Relaxed structures from a DFT study of the gas-phase protolysis WF6 + HCOOH → W(HCOO)F5 + HF

They can include metastable forms and fragments. Learned potentials proposed many of the starting structures.

A free molecule (1 C, 5 F, 1 H, 2 O and 1 W atoms, singlet), relaxed in ωB97X-D3(BJ):
10
pbc="F F F"
W 0.497 0.736 -0.494
F 0.433 0.229 -2.262
F 0.988 2.444 -0.973
F -1.255 1.285 -0.593
F 2.26 0.21 -0.462
F 0.624 1.264 1.263
O -0.078 -0.954 0.071
C -0.942 -1.571 0.936
H -0.868 -2.67 0.843
O -1.658 -0.973 1.671
